Relaxed structures: AuZn5

Hydrostatic pressure was applied to AuZn5. The atoms and the lattice relaxed at each pressure.

AuZn5 (P-62m), relaxed in LDA (VASP):
{"group": "P-62m", "cell": {"a": 4.709, "c": 4.325}, "sites": [["Au", "1a", 0, 0, 0], ["Zn", "2c", "1/3", "2/3", 0], ["Zn", "3g", 0, 0.3427, 0.5]]}

AuZn5 (P-62m), relaxed in r2SCAN+SOC (our DFT code):
{"group": "P-62m", "cell": {"a": 4.78, "c": 4.384}, "sites": [["Au", "1a", 0, 0, 0], ["Zn", "2c", "1/3", "2/3", 0], ["Zn", "3g", 0, 0.3407, 0.5]]}

AuZn5 (P-62m), relaxed in WC (SIESTA):
{"group": "P-62m", "cell": {"a": 4.695, "c": 4.316}, "sites": [["Au", "1a", 0, 0, 0], ["Zn", "2c", "1/3", "2/3", 0], ["Zn", "3g", 0, 0.3465, 0.5]]}

AuZn5 (P-62m), at 2.5 GPa, relaxed in r2SCAN (our DFT code):
{"group": "P-62m", "cell": {"a": 4.752, "c": 4.356}, "sites": [["Au", "1a", 0, 0, 0], ["Zn", "2c", "1/3", "2/3", 0], ["Zn", "3g", 0, 0.3424, 0.5]]}

AuZn5 (P-62m), at 2.5 GPa, relaxed in PBEsol (our DFT code):
{"group": "P-62m", "cell": {"a": 4.725, "c": 4.344}, "sites": [["Au", "1a", 0, 0, 0], ["Zn", "2c", "1/3", "2/3", 0], ["Zn", "3g", 0, 0.3421, 0.5]]}

AuZn5 (P-62m), at 2.5 GPa, relaxed in LDA (VASP):
{"group": "P-62m", "cell": {"a": 4.68, "c": 4.296}, "sites": [["Au", "1a", 0, 0, 0], ["Zn", "2c", "1/3", "2/3", 0], ["Zn", "3g", 0, 0.3435, 0.5]]}

AuZn5 (P-62m), at 2.5 GPa, relaxed in r2SCAN+SOC (our DFT code):
{"group": "P-62m", "cell": {"a": 4.746, "c": 4.354}, "sites": [["Au", "1a", 0, 0, 0], ["Zn", "2c", "1/3", "2/3", 0], ["Zn", "3g", 0, 0.3415, 0.5]]}

AuZn5 (P-62m), at 2.5 GPa, relaxed in TM (VASP):
{"group": "P-62m", "cell": {"a": 4.71, "c": 4.315}, "sites": [["Au", "1a", 0, 0, 0], ["Zn", "2c", "1/3", "2/3", 0], ["Zn", "3g", 0, 0.344, 0.5]]}

AuZn5 (P-62m), at 2.5 GPa, relaxed in HSE06 (our DFT code):
{"group": "P-62m", "cell": {"a": 4.821, "c": 4.379}, "sites": [["Au", "1a", 0, 0, 0], ["Zn", "2c", "1/3", "2/3", 0], ["Zn", "3g", 0, 0.3403, 0.5]]}

AuZn5 (P-62m), at 5 GPa, relaxed in r2SCAN (our DFT code):
{"group": "P-62m", "cell": {"a": 4.721, "c": 4.33}, "sites": [["Au", "1a", 0, 0, 0], ["Zn", "2c", "1/3", "2/3", 0], ["Zn", "3g", 0, 0.3431, 0.5]]}

AuZn5 (P-62m), at 5 GPa, relaxed in PBEsol (our DFT code):
{"group": "P-62m", "cell": {"a": 4.696, "c": 4.316}, "sites": [["Au", "1a", 0, 0, 0], ["Zn", "2c", "1/3", "2/3", 0], ["Zn", "3g", 0, 0.3428, 0.5]]}

AuZn5 (P-62m), at 5 GPa, relaxed in LDA (VASP):
{"group": "P-62m", "cell": {"a": 4.654, "c": 4.271}, "sites": [["Au", "1a", 0, 0, 0], ["Zn", "2c", "1/3", "2/3", 0], ["Zn", "3g", 0, 0.3442, 0.5]]}

AuZn5 (P-62m), at 5 GPa, relaxed in r2SCAN+SOC (our DFT code):
{"group": "P-62m", "cell": {"a": 4.715, "c": 4.328}, "sites": [["Au", "1a", 0, 0, 0], ["Zn", "2c", "1/3", "2/3", 0], ["Zn", "3g", 0, 0.3423, 0.5]]}

AuZn5 (P-62m), at 5 GPa, relaxed in TM (VASP):
{"group": "P-62m", "cell": {"a": 4.694, "c": 4.295}, "sites": [["Au", "1a", 0, 0, 0], ["Zn", "2c", "1/3", "2/3", 0], ["Zn", "3g", 0, 0.3448, 0.5]]}

AuZn5 (P-62m), at 5 GPa, relaxed in HSE06 (our DFT code):
{"group": "P-62m", "cell": {"a": 4.779, "c": 4.357}, "sites": [["Au", "1a", 0, 0, 0], ["Zn", "2c", "1/3", "2/3", 0], ["Zn", "3g", 0, 0.3413, 0.5]]}

AuZn5 (P-62m), at 7.5 GPa, relaxed in r2SCAN (our DFT code):
{"group": "P-62m", "cell": {"a": 4.693, "c": 4.306}, "sites": [["Au", "1a", 0, 0, 0], ["Zn", "2c", "1/3", "2/3", 0], ["Zn", "3g", 0, 0.3437, 0.5]]}

AuZn5 (P-62m), at 7.5 GPa, relaxed in PBEsol (our DFT code):
{"group": "P-62m", "cell": {"a": 4.669, "c": 4.29}, "sites": [["Au", "1a", 0, 0, 0], ["Zn", "2c", "1/3", "2/3", 0], ["Zn", "3g", 0, 0.3434, 0.5]]}

AuZn5 (P-62m), at 7.5 GPa, relaxed in LDA (VASP):
{"group": "P-62m", "cell": {"a": 4.63, "c": 4.249}, "sites": [["Au", "1a", 0, 0, 0], ["Zn", "2c", "1/3", "2/3", 0], ["Zn", "3g", 0, 0.3448, 0.5]]}

AuZn5 (P-62m), at 7.5 GPa, relaxed in r2SCAN+SOC (our DFT code):
{"group": "P-62m", "cell": {"a": 4.687, "c": 4.305}, "sites": [["Au", "1a", 0, 0, 0], ["Zn", "2c", "1/3", "2/3", 0], ["Zn", "3g", 0, 0.3429, 0.5]]}

AuZn5 (P-62m), at 7.5 GPa, relaxed in TM (VASP):
{"group": "P-62m", "cell": {"a": 4.665, "c": 4.277}, "sites": [["Au", "1a", 0, 0, 0], ["Zn", "2c", "1/3", "2/3", 0], ["Zn", "3g", 0, 0.3464, 0.5]]}

AuZn5 (P-62m), at 7.5 GPa, relaxed in HSE06 (our DFT code):
{"group": "P-62m", "cell": {"a": 4.747, "c": 4.33}, "sites": [["Au", "1a", 0, 0, 0], ["Zn", "2c", "1/3", "2/3", 0], ["Zn", "3g", 0, 0.3419, 0.5]]}

AuZn5 (P-62m), at 10 GPa, relaxed in r2SCAN (our DFT code):
{"group": "P-62m", "cell": {"a": 4.667, "c": 4.284}, "sites": [["Au", "1a", 0, 0, 0], ["Zn", "2c", "1/3", "2/3", 0], ["Zn", "3g", 0, 0.3442, 0.5]]}

AuZn5 (P-62m), at 10 GPa, relaxed in PBEsol (our DFT code):
{"group": "P-62m", "cell": {"a": 4.644, "c": 4.268}, "sites": [["Au", "1a", 0, 0, 0], ["Zn", "2c", "1/3", "2/3", 0], ["Zn", "3g", 0, 0.3439, 0.5]]}

AuZn5 (P-62m), at 10 GPa, relaxed in LDA (VASP):
{"group": "P-62m", "cell": {"a": 4.608, "c": 4.229}, "sites": [["Au", "1a", 0, 0, 0], ["Zn", "2c", "1/3", "2/3", 0], ["Zn", "3g", 0, 0.3453, 0.5]]}

AuZn5 (P-62m), at 10 GPa, relaxed in r2SCAN+SOC (our DFT code):
{"group": "P-62m", "cell": {"a": 4.662, "c": 4.283}, "sites": [["Au", "1a", 0, 0, 0], ["Zn", "2c", "1/3", "2/3", 0], ["Zn", "3g", 0, 0.3435, 0.5]]}

AuZn5 (P-62m), at 10 GPa, relaxed in HSE06 (our DFT code):
{"group": "P-62m", "cell": {"a": 4.717, "c": 4.307}, "sites": [["Au", "1a", 0, 0, 0], ["Zn", "2c", "1/3", "2/3", 0], ["Zn", "3g", 0, 0.3425, 0.5]]}

AuZn5 (P-62m), at 10 GPa, relaxed in WC (SIESTA):
{"group": "P-62m", "cell": {"a": 4.61, "c": 4.225}, "sites": [["Au", "1a", 0, 0, 0], ["Zn", "2c", "1/3", "2/3", 0], ["Zn", "3g", 0, 0.3478, 0.5]]}
